Relaxed crystal structures

Rb2AgCeCl6 (Fm-3m), relaxed in r2SCAN+rVV10:
{"group": "Fm-3m", "cell": {"a": 10.771}, "sites": [["Rb", "8c", 0.25, 0.25, 0.25], ["Ag", "4a", 0, 0, 0], ["Ce", "4b", 0.5, 0.5, 0.5], ["Cl", "24e", 0.2475, 0, 0]]}

Rb2NaAlCl6 (Fm-3m), relaxed in r2SCAN+rVV10:
{"group": "Fm-3m", "cell": {"a": 10.016}, "sites": [["Rb", "8c", 0.25, 0.25, 0.25], ["Na", "4a", 0, 0, 0], ["Al", "4b", 0.5, 0.5, 0.5], ["Cl", "24e", 0.2679, 0, 0]]}

Cs2MgSiCl6 (Fm-3m), relaxed in r2SCAN+rVV10:
{"group": "Fm-3m", "cell": {"a": 10.237}, "sites": [["Cs", "8c", 0.25, 0.25, 0.25], ["Mg", "4a", 0, 0, 0], ["Si", "4b", 0.5, 0.5, 0.5], ["Cl", "24e", 0.2456, 0, 0]]}

Cs2NaFeCl6 (Fm-3m), relaxed in r2SCAN+rVV10:
{"group": "Fm-3m", "cell": {"a": 10.255}, "sites": [["Cs", "8c", 0.25, 0.25, 0.25], ["Na", "4a", 0, 0, 0], ["Fe", "4b", 0.5, 0.5, 0.5], ["Cl", "24e", 0.2666, 0, 0]]}

Cs2NaAlBr6 (Fm-3m), relaxed in r2SCAN+U:
{"group": "Fm-3m", "cell": {"a": 10.901}, "sites": [["Cs", "8c", 0.25, 0.25, 0.25], ["Na", "4a", 0, 0, 0], ["Al", "4b", 0.5, 0.5, 0.5], ["Br", "24e", 0.2688, 0, 0]]}

Cs2BeMnCl6 (Fm-3m), relaxed in r2SCAN+rVV10:
{"group": "Fm-3m", "cell": {"a": 9.829}, "sites": [["Cs", "8c", 0.25, 0.25, 0.25], ["Be", "4a", 0, 0, 0], ["Mn", "4b", 0.5, 0.5, 0.5], ["Cl", "24e", 0.2392, 0, 0]]}

Cs2MgMnCl6 (Fm-3m), relaxed in r2SCAN+U:
{"group": "Fm-3m", "cell": {"a": 10.205}, "sites": [["Cs", "8c", 0.25, 0.25, 0.25], ["Mg", "4a", 0, 0, 0], ["Mn", "4b", 0.5, 0.5, 0.5], ["Cl", "24e", 0.2485, 0, 0]]}

Cs2NaAlCl6 (Fm-3m), relaxed in r2SCAN+U:
{"group": "Fm-3m", "cell": {"a": 10.288}, "sites": [["Cs", "8c", 0.25, 0.25, 0.25], ["Na", "4a", 0, 0, 0], ["Al", "4b", 0.5, 0.5, 0.5], ["Cl", "24e", 0.2719, 0, 0]]}
